Relaxed point defects in Pt3ZnO6 (Cmmm)

Each is one defect in a periodic cell, named by the atoms that it adds and removes. Nearby atoms may have rearranged, and its site needn't be the most stable one. Unless it was free, the lattice is the bulk crystal's, which may come from another functional.

One Zn vacancy (O48Pt24Zn7, charge -1, atomic moments summing to 0.9 μB), loosely relaxed in r2SCAN:
79
Lattice="-7.112 0 6.3467 -7.112 0 -6.3467 0 -9.9368 0" pbc="T T T"
O -7.123 -6.45 -4.767
O -7.124 -3.488 -4.775
O -8.611 -8.666 -3.174
O -5.609 -8.666 -3.183
O -9.159 -6.23 -3.18
O -5.061 -6.229 -3.166
Zn -7.11 -4.97 -3.176
Pt -3.554 -4.969 -3.154
O -9.159 -3.708 -3.183
O -5.061 -3.708 -3.172
O -8.611 -1.271 -3.171
O -5.611 -1.271 -3.176
Pt -7.11 0 -3.168
Zn -10.666 -0.002 -3.027
O -10.666 -8.36 -1.688
O -10.665 -1.576 -1.673
O -3.554 -8.467 -1.592
Pt -5.324 -7.456 -1.589
Pt -1.785 -7.455 -1.589
Pt -12.439 -7.442 -1.586
Pt -8.892 -7.443 -1.586
O -7.097 -6.452 -1.576
O -7.096 -3.491 -1.584
Pt -12.44 -2.496 -1.587
Pt -8.886 -2.492 -1.587
Pt -5.324 -2.484 -1.589
Pt -1.781 -2.482 -1.589
O -3.553 -1.472 -1.581
O -5.615 -8.671 -0.003
O -1.492 -8.672 -0.005
O -12.727 -8.643 -0.004
O -8.603 -8.643 -0.004
O -12.173 -6.225 0
O -9.159 -6.225 -0.001
O -5.051 -6.239 -0.001
O -2.057 -6.239 0
Pt -10.666 -4.968 -0.001
Zn -7.1 -4.97 -0.002
Pt -3.554 -4.968 0.002
Zn -0.007 -4.97 -0.002
O -12.173 -3.711 -0.003
O -9.158 -3.711 -0.005
O -5.051 -3.698 -0.003
O -2.056 -3.698 -0.005
O -12.727 -1.294 -0.001
O -8.605 -1.293 0.002
O -5.616 -1.266 0
O -1.492 -1.266 0.001
Pt -14.201 -0.001 0.002
Pt -7.13 0 0
Zn -3.554 -0.002 -0.003
O -3.554 -8.47 1.577
Pt -5.32 -7.452 1.586
Pt -1.785 -7.454 1.584
Pt -12.439 -7.441 1.582
Pt -8.894 -7.439 1.582
O -7.096 -6.451 1.58
O -7.098 -3.488 1.572
Pt -12.444 -2.492 1.583
Pt -8.891 -2.494 1.582
Pt -5.328 -2.481 1.585
Pt -1.786 -2.484 1.585
O -3.555 -1.474 1.587
O -10.666 -8.366 1.669
O -10.667 -1.581 1.684
Zn -10.666 -0.001 3.023
Pt -3.553 -4.969 3.149
O -8.611 -8.665 3.164
O -5.61 -8.665 3.173
O -9.159 -6.229 3.181
O -5.061 -6.228 3.168
Zn -7.11 -4.97 3.171
O -9.158 -3.708 3.176
O -5.061 -3.709 3.161
O -8.61 -1.271 3.169
O -5.61 -1.271 3.179
Pt -7.11 0 3.174
O -7.122 -6.452 4.771
O -7.122 -3.491 4.762

One Zn vacancy (O48Pt24Zn7, charge +1, atomic moments summing to 2.8 μB), loosely relaxed in r2SCAN:
79
Lattice="-7.112 0 6.3467 -7.112 0 -6.3467 0 -9.9368 0" pbc="T T T"
O -7.12 -6.456 -4.765
O -7.123 -3.493 -4.755
Pt -8.894 -2.479 -4.752
Pt -5.328 -2.502 -4.75
O -8.611 -8.67 -3.179
O -5.61 -8.669 -3.192
O -9.168 -6.237 -3.187
O -5.047 -6.238 -3.175
Zn -7.108 -4.969 -3.176
Pt -3.554 -4.967 -3.168
O -9.174 -3.698 -3.174
O -5.053 -3.701 -3.165
O -8.61 -1.267 -3.162
O -5.609 -1.267 -3.174
Pt -7.11 0 -3.167
Zn -10.666 -9.933 -3.055
O -10.665 -8.361 -1.681
O -10.666 -1.591 -1.679
O -3.555 -8.472 -1.588
Pt -5.33 -7.46 -1.599
Pt -8.89 -7.436 -1.602
O -7.097 -6.443 -1.596
O -7.101 -3.482 -1.588
Pt -12.44 -2.503 -1.588
Pt -8.891 -2.5 -1.588
Pt -5.329 -2.477 -1.585
Pt -1.78 -2.478 -1.585
O -3.554 -1.471 -1.567
O -5.649 -8.664 -0.009
O -1.459 -8.665 -0.011
O -12.841 -8.576 -0.007
O -8.49 -8.576 -0.008
O -12.176 -6.219 -0.007
O -9.155 -6.219 -0.007
O -5.054 -6.241 -0.007
O -2.054 -6.241 -0.007
Pt -10.665 -4.969 0.005
Zn -7.087 -4.969 -0.002
Pt -3.554 -4.969 0.006
Zn -0.018 -4.969 -0.003
O -12.176 -3.719 0.002
O -9.155 -3.719 0.001
O -5.053 -3.697 0
O -2.054 -3.697 0.001
O -12.841 -1.362 0.003
O -8.49 -1.361 0.005
O -5.649 -1.273 0.006
O -1.459 -1.273 0.006
Pt -14.191 -0.001 0.005
Pt -7.14 -0.001 -0.002
Zn -3.552 -0.001 -0.003
O -3.554 -8.468 1.562
Pt -5.326 -7.458 1.581
Pt -1.781 -7.459 1.58
Pt -12.439 -7.433 1.584
Pt -8.894 -7.435 1.583
O -7.1 -6.457 1.583
O -7.096 -3.493 1.591
Pt -8.891 -2.503 1.597
Pt -5.326 -2.48 1.594
O -3.554 -1.464 1.583
O -10.667 -8.348 1.674
O -10.666 -1.577 1.676
Zn -10.666 -0.004 3.051
O -8.61 -8.67 3.156
O -5.608 -8.67 3.168
O -9.174 -6.239 3.17
O -5.053 -6.236 3.161
Zn -7.108 -4.969 3.171
Pt -3.554 -4.971 3.172
O -9.168 -3.701 3.182
O -5.047 -3.7 3.171
O -8.612 -1.268 3.173
O -5.61 -1.268 3.186
Pt -7.11 -0.001 3.175
Pt -8.894 -7.459 4.748
Pt -5.328 -7.437 4.746
O -7.123 -6.445 4.75
O -7.12 -3.483 4.76

One Pt vacancy (O48Pt23Zn8, charge -2), loosely relaxed in r2SCAN:
79
Lattice="-7.112 0 6.3467 -7.112 0 -6.3467 0 -9.9368 0" pbc="T T T"
O -7.113 -6.449 -4.778
O -7.114 -3.489 -4.781
O -8.614 -8.671 -3.192
O -5.612 -8.671 -3.193
O -9.161 -6.236 -3.168
O -5.066 -6.235 -3.168
Zn -7.113 -4.968 -3.188
O -9.155 -3.71 -3.166
O -5.071 -3.71 -3.166
O -8.615 -1.268 -3.184
O -5.612 -1.268 -3.184
Pt -7.113 -0.002 -3.202
Zn -3.558 0 -3.174
O -10.675 -8.458 -1.599
O -3.552 -8.458 -1.599
Pt -12.449 -7.459 -1.566
Pt -8.892 -7.46 -1.591
Pt -5.335 -7.459 -1.592
Pt -1.777 -7.46 -1.567
O -7.114 -6.451 -1.585
O -7.114 -3.485 -1.587
Pt -12.451 -2.476 -1.562
Pt -8.891 -2.478 -1.588
Pt -5.336 -2.478 -1.588
Pt -1.777 -2.476 -1.562
O -10.675 -1.48 -1.589
O -3.552 -1.48 -1.589
O -12.767 -8.657 -0.004
O -8.61 -8.667 -0.003
O -5.617 -8.668 -0.004
O -1.459 -8.657 -0.004
O -12.166 -6.231 -0.001
O -9.161 -6.239 -0.001
O -5.066 -6.24 -0.001
O -2.061 -6.232 0
Pt -10.661 -4.968 -0.005
Zn -7.114 -4.968 -0.001
Pt -3.565 -4.969 -0.006
Zn -0.002 -4.969 -0.001
O -12.166 -3.706 -0.003
O -9.161 -3.696 -0.001
O -5.066 -3.697 -0.001
O -2.061 -3.706 -0.003
O -12.769 -1.28 0.002
O -8.61 -1.268 0.001
O -5.618 -1.268 0.002
O -1.46 -1.28 0.002
Zn -11.049 0 -0.002
Pt -7.114 0.001 0.002
Zn -3.179 0 -0.001
O -10.675 -8.458 1.587
O -3.552 -8.456 1.587
Pt -12.447 -7.458 1.559
Pt -8.893 -7.456 1.586
Pt -5.337 -7.459 1.586
Pt -1.777 -7.461 1.56
O -7.114 -6.451 1.585
O -7.114 -3.485 1.583
Pt -12.448 -2.479 1.564
Pt -8.891 -2.476 1.589
Pt -5.336 -2.477 1.589
Pt -1.779 -2.479 1.564
O -10.675 -1.478 1.596
O -3.552 -1.479 1.596
Pt -7.114 -9.935 3.197
O -8.615 -8.669 3.181
O -5.612 -8.67 3.181
O -9.155 -6.226 3.166
O -5.071 -6.227 3.165
Pt -10.669 -4.968 3.161
Zn -7.114 -4.969 3.185
Pt -3.557 -4.968 3.162
O -9.161 -3.7 3.166
O -5.066 -3.701 3.166
O -8.615 -1.265 3.19
O -5.613 -1.265 3.19
Zn -3.558 0 3.172
O -7.113 -6.447 4.779
O -7.114 -3.489 4.776

One Pt vacancy (O48Pt23Zn8, charge -4), loosely relaxed in r2SCAN:
79
Lattice="-7.112 0 6.3467 -7.112 0 -6.3467 0 -9.9368 0" pbc="T T T"
O -7.267 -6.307 -4.76
O -7.107 -3.454 -4.766
Zn -10.663 -9.923 -3.166
Zn -3.735 -9.788 -3.241
O -8.579 -8.636 -3.186
O -9.216 -6.24 -3.156
Zn -6.932 -5.114 -3.236
Pt -3.58 -4.985 -3.152
O -9.17 -3.692 -3.176
O -5.056 -3.691 -3.176
O -5.613 -1.275 -3.171
O -8.632 -1.246 -3.182
Pt -7.087 -9.917 -3.144
O -5.571 -8.715 -3.117
O -5.094 -6.188 -3.113
O -10.66 -8.44 -1.619
O -3.548 -8.442 -1.57
Pt -12.446 -7.451 -1.565
Pt -8.89 -7.451 -1.591
Pt -5.333 -7.452 -1.618
O -7.119 -6.462 -1.563
O -7.108 -3.495 -1.598
Pt -12.444 -2.483 -1.585
Pt -8.89 -2.482 -1.588
Pt -5.333 -2.483 -1.592
O -10.671 -1.469 -1.579
O -3.559 -1.471 -1.59
O -12.685 -8.715 -0.07
O -12.209 -6.186 -0.067
Zn -3.554 -9.924 -0.017
O -8.564 -8.663 -0.026
O -5.596 -8.684 -0.001
O -1.467 -8.638 0
O -9.201 -6.266 0.004
O -5.072 -6.216 0.004
O -2.104 -6.241 -0.021
Pt -10.693 -4.984 -0.036
Zn -7.117 -4.978 -0.015
Pt -3.569 -4.954 -0.004
O -12.166 -3.689 -0.004
O -9.147 -3.72 0.005
O -5.068 -3.692 -0.002
O -2.056 -3.695 -0.005
O -12.723 -1.275 0
O -8.609 -1.273 0
O -5.6 -1.274 0.002
O -1.516 -1.249 0.007
Pt -7.097 -0.012 0.004
Zn -10.847 -9.79 0.056
Zn -14.046 -5.114 0.06
O -10.513 -8.596 1.578
O -3.565 -8.509 1.579
Pt -8.879 -7.494 1.582
Pt -5.333 -7.451 1.583
Pt -1.789 -7.408 1.582
O -7.103 -6.394 1.585
O -7.105 -3.481 1.583
Pt -12.446 -2.483 1.586
Pt -8.887 -2.486 1.586
Pt -5.334 -2.482 1.585
Pt -1.778 -2.48 1.584
O -10.672 -1.513 1.589
O -3.562 -1.485 1.587
O -8.564 -8.663 3.185
O -5.596 -8.686 3.16
O -9.201 -6.266 3.165
O -5.072 -6.217 3.166
Zn -7.112 -4.981 3.183
Pt -3.569 -4.953 3.163
O -9.15 -3.717 3.163
O -5.067 -3.691 3.168
O -8.611 -1.272 3.176
O -5.599 -1.274 3.172
Pt -7.098 -0.013 3.17
O -7.12 -6.461 4.735
Pt -8.889 -7.453 4.756
O -7.107 -3.496 4.761
Pt -8.889 -2.484 4.758
Pt -7.086 -9.918 6.317

One Pt vacancy (O48Pt23Zn8, charge -1, atomic moments summing to 1 μB), loosely relaxed in r2SCAN:
79
Lattice="-7.112 0 6.3467 -7.112 0 -6.3467 0 -9.9368 0" pbc="T T T"
O -7.113 -6.449 -4.774
O -7.114 -3.489 -4.776
O -8.616 -8.669 -3.179
O -5.61 -8.669 -3.179
O -9.164 -6.236 -3.167
O -5.063 -6.236 -3.167
Zn -7.113 -4.968 -3.185
O -9.159 -3.707 -3.164
O -5.068 -3.707 -3.164
O -8.617 -1.269 -3.169
O -5.61 -1.268 -3.169
Zn -3.558 0 -3.174
Pt -7.114 -0.001 -3.113
O -10.678 -8.459 -1.595
O -3.549 -8.459 -1.595
Pt -12.453 -7.462 -1.568
Pt -8.898 -7.452 -1.59
Pt -5.33 -7.453 -1.59
Pt -1.774 -7.462 -1.568
O -7.114 -6.451 -1.586
O -7.114 -3.485 -1.586
Pt -12.453 -2.474 -1.562
Pt -8.898 -2.485 -1.585
Pt -5.33 -2.485 -1.586
Pt -1.774 -2.474 -1.562
O -10.678 -1.479 -1.586
O -3.549 -1.479 -1.586
O -12.777 -8.657 -0.005
O -8.613 -8.664 -0.005
O -5.614 -8.664 -0.005
O -1.448 -8.657 -0.005
O -12.171 -6.236 -0.001
O -9.165 -6.236 -0.002
O -5.062 -6.236 -0.002
O -2.056 -6.236 -0.001
Pt -10.669 -4.968 -0.008
Zn -7.114 -4.968 -0.001
Pt -3.559 -4.968 -0.006
Zn -0.002 -4.968 -0.001
O -12.171 -3.7 -0.001
O -9.165 -3.7 0
O -5.062 -3.7 -0.001
O -2.056 -3.701 -0.001
O -12.779 -1.279 0.002
O -8.614 -1.272 0.003
O -5.614 -1.273 0.003
O -1.449 -1.279 0.002
Zn -11.038 0 -0.001
Pt -7.113 0 -0.002
Zn -3.188 0 -0.001
O -10.678 -8.458 1.584
O -3.549 -8.458 1.583
Pt -12.453 -7.462 1.559
Pt -8.898 -7.451 1.583
Pt -5.329 -7.451 1.583
Pt -1.774 -7.463 1.56
O -7.114 -6.452 1.584
O -7.114 -3.485 1.583
Pt -12.453 -2.475 1.565
Pt -8.898 -2.484 1.588
Pt -5.329 -2.484 1.588
Pt -1.774 -2.474 1.565
O -10.678 -1.477 1.593
O -3.549 -1.477 1.593
Pt -7.113 -9.936 3.108
O -8.617 -8.668 3.167
O -5.61 -8.668 3.167
O -9.159 -6.23 3.162
O -5.068 -6.23 3.162
Pt -10.669 -4.968 3.165
Zn -7.114 -4.969 3.183
Pt -3.557 -4.968 3.165
O -9.163 -3.701 3.165
O -5.063 -3.7 3.165
O -8.617 -1.267 3.177
O -5.611 -1.267 3.177
Zn -3.558 0 3.172
O -7.114 -6.448 4.774
O -7.114 -3.487 4.772

One Pt vacancy (O48Pt23Zn8, charge -3, atomic moments summing to 0.9 μB), loosely relaxed in r2SCAN:
79
Lattice="-7.112 0 6.3467 -7.112 0 -6.3467 0 -9.9368 0" pbc="T T T"
O -7.249 -6.321 -4.76
O -7.107 -3.458 -4.765
Zn -10.664 -9.926 -3.168
Zn -3.705 -9.802 -3.244
O -8.582 -8.636 -3.186
O -9.21 -6.238 -3.156
Zn -6.966 -5.097 -3.237
O -9.174 -3.69 -3.177
O -5.053 -3.689 -3.179
O -5.615 -1.279 -3.174
O -8.626 -1.246 -3.182
Pt -7.09 -9.918 -3.143
O -5.571 -8.746 -3.074
O -5.095 -6.158 -3.069
Pt -3.577 -4.985 -3.14
O -10.659 -8.438 -1.617
O -3.546 -8.441 -1.574
Pt -12.445 -7.45 -1.56
Pt -8.89 -7.45 -1.591
Pt -5.331 -7.45 -1.62
O -7.12 -6.465 -1.565
O -7.109 -3.498 -1.599
Pt -8.889 -2.482 -1.588
Pt -5.334 -2.483 -1.592
O -10.671 -1.469 -1.579
O -3.559 -1.47 -1.59
O -12.684 -8.746 -0.115
O -12.208 -6.156 -0.106
Zn -3.555 -9.927 -0.015
O -8.57 -8.664 -0.026
O -5.603 -8.678 -0.007
O -1.471 -8.638 -0.001
O -9.197 -6.266 0.004
O -5.065 -6.223 -0.001
O -2.097 -6.238 -0.021
Pt -10.69 -4.985 -0.03
Zn -7.115 -4.976 -0.013
Pt -3.566 -4.954 0.001
O -12.164 -3.686 -0.004
O -9.153 -3.72 0.005
O -5.067 -3.693 -0.003
O -2.057 -3.692 -0.004
O -12.726 -1.277 0.003
O -8.605 -1.276 0.001
O -5.601 -1.274 0.002
O -1.508 -1.253 0.008
Pt -7.1 -0.011 0.007
Zn -10.813 -9.808 0.055
Zn -14.075 -5.1 0.062
O -10.53 -8.582 1.577
O -3.566 -8.506 1.578
Pt -8.877 -7.496 1.582
Pt -5.334 -7.451 1.581
Pt -1.791 -7.406 1.582
O -7.102 -6.396 1.586
O -7.106 -3.481 1.583
Pt -12.445 -2.483 1.585
Pt -8.889 -2.486 1.585
Pt -5.332 -2.484 1.585
Pt -1.778 -2.482 1.585
O -10.672 -1.509 1.588
O -3.56 -1.485 1.587
O -8.57 -8.665 3.185
O -5.602 -8.678 3.166
O -9.197 -6.264 3.164
O -5.064 -6.225 3.171
Zn -7.113 -4.977 3.182
Pt -3.567 -4.955 3.159
O -9.159 -3.713 3.162
O -5.066 -3.692 3.17
O -8.609 -1.274 3.174
O -5.599 -1.272 3.171
Pt -7.1 -0.011 3.166
O -7.121 -6.464 4.738
Pt -8.891 -7.45 4.755
O -7.108 -3.497 4.76
Pt -8.889 -2.483 4.758
Pt -5.336 -2.48 4.761
Pt -7.09 -9.917 6.311

One O vacancy (O47Pt24Zn8, charge -2), loosely relaxed in r2SCAN:
79
Lattice="-7.112 0 6.3467 -7.112 0 -6.3467 0 -9.9368 0" pbc="T T T"
Pt -5.451 -7.6 -4.846
O -7.074 -3.46 -4.774
Pt -8.837 -2.466 -4.784
O -7.15 -6.471 -4.742
Zn -3.591 -9.907 -3.17
O -8.658 -8.693 -3.188
O -5.634 -8.654 -3.156
O -9.231 -6.255 -3.17
Zn -7.03 -5.015 -3.177
O -9.129 -3.718 -3.209
O -5.05 -3.655 -3.188
O -8.586 -1.288 -3.178
O -5.58 -1.227 -3.167
Pt -7.116 -9.931 -3.149
O -5.107 -6.139 -3.074
Pt -3.575 -4.943 -3.138
O -3.59 -8.445 -1.571
Pt -8.967 -7.494 -1.586
Pt -5.372 -7.423 -1.581
Pt -1.807 -7.448 -1.583
O -7.182 -6.463 -1.573
O -7.08 -3.504 -1.588
Pt -8.863 -2.526 -1.602
Pt -5.314 -2.461 -1.591
Pt -12.415 -2.436 -1.585
O -10.62 -1.503 -1.624
O -3.52 -1.461 -1.569
O -10.742 -8.567 -1.53
Zn -3.556 -9.92 -0.004
Pt -14.018 -9.688 0.017
O -8.638 -8.714 -0.003
O -5.641 -8.676 -0.009
O -1.442 -8.63 0.002
O -12.266 -6.294 0.001
O -9.251 -6.298 0.002
O -5.089 -6.197 -0.001
O -2.066 -6.224 0.002
Zn -14.18 -5 -0.001
Pt -10.722 -5.015 -0.003
Zn -7.134 -4.994 -0.001
Pt -3.552 -4.945 -0.007
O -9.176 -3.76 -0.002
O -12.161 -3.667 -0.004
O -5.041 -3.675 -0.01
O -2.014 -3.695 -0.009
O -8.608 -1.309 0.005
O -5.589 -1.252 -0.004
O -1.327 -1.227 -0.011
O -12.571 -1.112 0.001
Zn -10.545 -0.075 -0.006
Pt -7.116 -0.019 0.006
O -10.74 -8.57 1.519
O -3.59 -8.445 1.562
Pt -8.968 -7.494 1.587
Pt -5.372 -7.426 1.577
Pt -1.807 -7.444 1.586
O -7.181 -6.465 1.582
O -7.081 -3.505 1.577
Pt -8.866 -2.526 1.594
Pt -5.312 -2.464 1.577
Pt -12.415 -2.433 1.576
O -10.622 -1.503 1.622
O -3.52 -1.46 1.558
O -5.103 -6.158 3.09
Pt -3.574 -4.946 3.126
Pt -7.115 -9.936 3.16
Zn -3.591 -9.912 3.163
O -8.656 -8.694 3.182
O -5.638 -8.656 3.153
O -9.237 -6.26 3.177
Zn -7.01 -5.021 3.175
O -9.131 -3.726 3.189
O -5.049 -3.661 3.169
O -8.586 -1.292 3.167
O -5.579 -1.232 3.159
Pt -5.459 -7.604 4.849
O -7.153 -6.47 4.752
O -7.073 -3.466 4.757
Pt -8.838 -2.472 4.766

One O vacancy (O47Pt24Zn8, charge -1, atomic moments summing to 1 μB), loosely relaxed in r2SCAN:
79
Lattice="-7.112 0 6.3467 -7.112 0 -6.3467 0 -9.9368 0" pbc="T T T"
Pt -5.441 -7.572 -4.844
O -7.08 -3.46 -4.771
Pt -8.845 -2.463 -4.78
O -7.149 -6.46 -4.748
Zn -3.588 -9.92 -3.171
O -8.653 -8.69 -3.182
O -5.635 -8.665 -3.164
O -9.225 -6.256 -3.158
Zn -7.042 -5.001 -3.18
Pt -3.575 -4.958 -3.16
O -9.145 -3.714 -3.207
O -5.055 -3.671 -3.189
O -8.594 -1.286 -3.172
O -5.585 -1.237 -3.166
Pt -7.118 0 -3.157
O -5.084 -6.191 -3.128
O -3.58 -8.453 -1.577
Pt -8.957 -7.488 -1.582
Pt -5.364 -7.438 -1.592
Pt -1.802 -7.445 -1.587
O -7.167 -6.468 -1.583
O -7.087 -3.507 -1.591
Pt -8.87 -2.522 -1.601
Pt -5.318 -2.469 -1.589
Pt -12.421 -2.436 -1.582
O -10.626 -1.499 -1.616
O -3.527 -1.466 -1.567
O -10.736 -8.547 -1.527
Zn -3.551 -9.926 -0.003
Pt -14.021 -9.69 0.016
O -8.636 -8.711 -0.004
O -5.635 -8.669 -0.007
O -1.439 -8.621 0.004
O -12.256 -6.289 0.002
O -9.236 -6.286 0.002
O -5.082 -6.211 -0.004
O -2.067 -6.224 0.001
Zn -14.203 -4.979 -0.002
Pt -10.716 -5.008 0.004
Zn -7.131 -4.992 -0.002
Pt -3.555 -4.95 0
O -9.177 -3.753 -0.005
O -12.165 -3.671 -0.005
O -5.047 -3.682 -0.006
O -2.024 -3.69 -0.006
O -8.599 -1.313 0.002
O -5.591 -1.256 -0.002
O -1.331 -1.226 -0.011
O -12.58 -1.12 0.007
Zn -10.547 -0.076 -0.004
Pt -7.113 -0.016 -0.005
O -10.739 -8.554 1.517
O -3.583 -8.449 1.567
Pt -8.96 -7.49 1.581
Pt -5.366 -7.436 1.583
Pt -1.807 -7.441 1.589
O -7.17 -6.47 1.584
O -7.087 -3.507 1.581
Pt -8.871 -2.524 1.596
Pt -5.317 -2.468 1.582
Pt -12.419 -2.438 1.578
O -10.625 -1.502 1.618
O -3.526 -1.461 1.562
O -5.092 -6.184 3.119
Pt -7.116 0.001 3.149
Zn -3.588 -9.916 3.166
O -8.652 -8.692 3.177
O -5.635 -8.659 3.157
O -9.226 -6.263 3.164
Zn -7.03 -5.004 3.174
Pt -3.575 -4.953 3.162
O -9.15 -3.718 3.193
O -5.053 -3.667 3.177
O -8.589 -1.289 3.168
O -5.583 -1.235 3.165
Pt -5.436 -7.561 4.837
O -7.149 -6.455 4.753
O -7.08 -3.463 4.755
Pt -8.847 -2.468 4.768

One interstitial Zn atom (O48Pt24Zn9, charge +2), loosely relaxed in r2SCAN:
81
Lattice="-7.112 0 6.3467 -7.112 0 -6.3467 0 -9.9368 0" pbc="T T T"
Pt -8.888 -7.432 -4.759
O -7.113 -6.444 -4.763
O -7.112 -3.492 -4.763
Pt -8.887 -2.507 -4.751
Pt -5.339 -2.492 -4.762
O -8.65 -8.658 -3.182
O -5.69 -8.626 -3.164
O -9.175 -6.226 -3.178
O -5.076 -6.202 -3.196
Zn -7.152 -4.968 -3.196
O -9.174 -3.711 -3.175
O -5.075 -3.732 -3.191
O -8.651 -1.28 -3.169
O -5.688 -1.311 -3.15
Pt -7.178 -0.001 -3.193
Zn -10.713 -0.001 -3.131
O -10.676 -8.448 -1.594
O -3.59 -8.393 -1.604
Pt -8.909 -7.44 -1.592
Pt -5.391 -7.35 -1.593
O -7.154 -6.399 -1.586
O -7.155 -3.537 -1.588
Pt -5.392 -2.587 -1.583
Pt -12.448 -2.485 -1.583
Pt -8.91 -2.496 -1.583
O -10.676 -1.487 -1.58
O -3.591 -1.544 -1.573
Zn -4.915 0 -1.585
Zn -10.712 -9.935 -0.043
O -12.705 -8.669 -0.004
O -8.65 -8.656 -0.005
O -1.478 -8.66 -0.002
O -5.688 -8.626 -0.024
O -12.179 -6.234 -0.002
O -9.175 -6.225 -0.001
O -5.075 -6.204 0.016
O -2.042 -6.224 -0.008
Pt -10.68 -4.968 0.004
Zn -7.152 -4.968 0.021
Pt -3.553 -4.969 0.003
Zn -0.003 -4.968 -0.003
O -12.178 -3.702 0.002
O -9.175 -3.71 0.003
O -5.076 -3.734 0.02
O -2.039 -3.714 -0.005
O -12.704 -1.265 0.008
O -8.651 -1.279 0.007
O -5.69 -1.311 -0.01
O -1.475 -1.279 0.012
Pt -14.196 0.001 -0.005
Pt -7.179 0 0.012
Zn -3.164 -0.007 0.262
O -10.664 -8.435 1.564
O -3.552 -8.438 1.591
Pt -12.451 -7.443 1.576
Pt -8.888 -7.428 1.576
Pt -5.337 -7.443 1.587
O -7.111 -6.445 1.588
O -7.113 -3.491 1.588
Pt -8.89 -2.506 1.585
Pt -5.339 -2.495 1.596
O -10.665 -1.498 1.581
O -3.553 -1.501 1.607
Zn -10.277 -9.929 2.912
O -8.587 -8.657 3.16
O -5.592 -8.671 3.163
O -9.151 -6.221 3.177
O -5.066 -6.234 3.17
Pt -10.665 -4.967 3.172
Zn -7.114 -4.968 3.174
Pt -3.567 -4.968 3.169
O -9.153 -3.713 3.18
O -5.066 -3.703 3.174
O -8.59 -1.276 3.173
O -5.594 -1.267 3.176
Pt -7.084 0 3.171
Pt -5.337 -7.452 4.754
Pt -8.878 -7.437 4.755
O -7.112 -6.451 4.76
O -7.112 -3.484 4.758
Pt -8.878 -2.499 4.763

One interstitial Zn atom (O48Pt24Zn9, charge -2), loosely relaxed in r2SCAN:
81
Lattice="-7.112 0 6.3467 -7.112 0 -6.3467 0 -9.9368 0" pbc="T T T"
Pt -7.144 -0.014 -6.278
O -7.113 -6.491 -4.766
O -7.115 -3.521 -4.76
Pt -8.873 -7.485 -4.745
Pt -8.897 -2.572 -4.628
O -5.548 -1.276 -3.466
O -5.057 -3.859 -3.426
O -8.591 -8.694 -3.153
O -5.58 -8.691 -3.198
O -9.152 -6.268 -3.175
O -5.096 -6.298 -3.203
Zn -6.953 -4.89 -3.159
Pt -7.082 -0.016 -3.249
Pt -10.67 -5.033 -3.109
O -9.113 -3.809 -3.058
O -8.603 -1.251 -3.141
Zn -10.669 -0.069 -3.126
O -10.669 -8.484 -1.599
O -3.557 -8.34 -1.597
Pt -8.879 -7.464 -1.597
Pt -5.346 -7.455 -1.595
O -7.118 -6.424 -1.595
Zn -3.554 -3.437 -1.613
O -6.994 -3.242 -1.586
Pt -8.857 -2.485 -1.583
Pt -5.43 -1.849 -1.582
O -10.669 -1.536 -1.579
O -3.558 -0.895 -1.584
Pt -10.669 -5.035 -0.075
O -12.226 -3.809 -0.113
O -9.112 -3.809 -0.111
O -12.749 -8.694 -0.046
O -8.589 -8.694 -0.046
O -5.58 -8.688 0.006
O -1.534 -8.687 0.006
O -12.186 -6.273 -0.014
O -9.153 -6.273 -0.014
O -5.096 -6.29 0.014
O -2.019 -6.289 0.013
Zn -6.942 -4.875 -0.027
Zn -0.174 -4.874 -0.027
O -12.735 -1.251 -0.019
O -8.603 -1.252 -0.019
Zn -10.669 -0.071 -0.046
Zn -3.557 -9.838 0.13
Pt -7.082 -0.016 0.071
Pt -3.558 -5.091 0.214
O -2.059 -3.847 0.249
O -5.058 -3.849 0.25
O -5.547 -1.271 0.304
O -1.568 -1.27 0.303
O -10.669 -1.608 1.429
O -10.669 -8.493 1.508
Pt -12.441 -2.577 1.462
Pt -8.896 -2.576 1.464
O -3.557 -8.484 1.647
Pt -12.466 -7.49 1.553
Pt -8.871 -7.491 1.553
Pt -5.355 -7.486 1.602
O -7.114 -6.491 1.58
O -7.112 -3.521 1.588
Pt -5.328 -2.574 1.72
O -3.557 -1.605 1.761
Pt -10.67 -5.105 2.935
O -9.171 -3.858 2.922
O -8.679 -1.274 2.882
Zn -10.67 -9.844 3.04
O -8.646 -8.69 3.148
O -9.131 -6.297 3.144
Pt -7.144 -0.015 3.098
O -5.634 -8.694 3.194
O -5.075 -6.268 3.171
Zn -7.273 -4.89 3.188
O -5.622 -1.25 3.205
O -5.113 -3.808 3.291
Pt -5.347 -7.463 4.75
Pt -8.879 -7.455 4.751
O -7.109 -6.422 4.752
O -7.233 -3.239 4.761
Pt -5.37 -2.483 4.764
Pt -8.797 -1.845 4.765
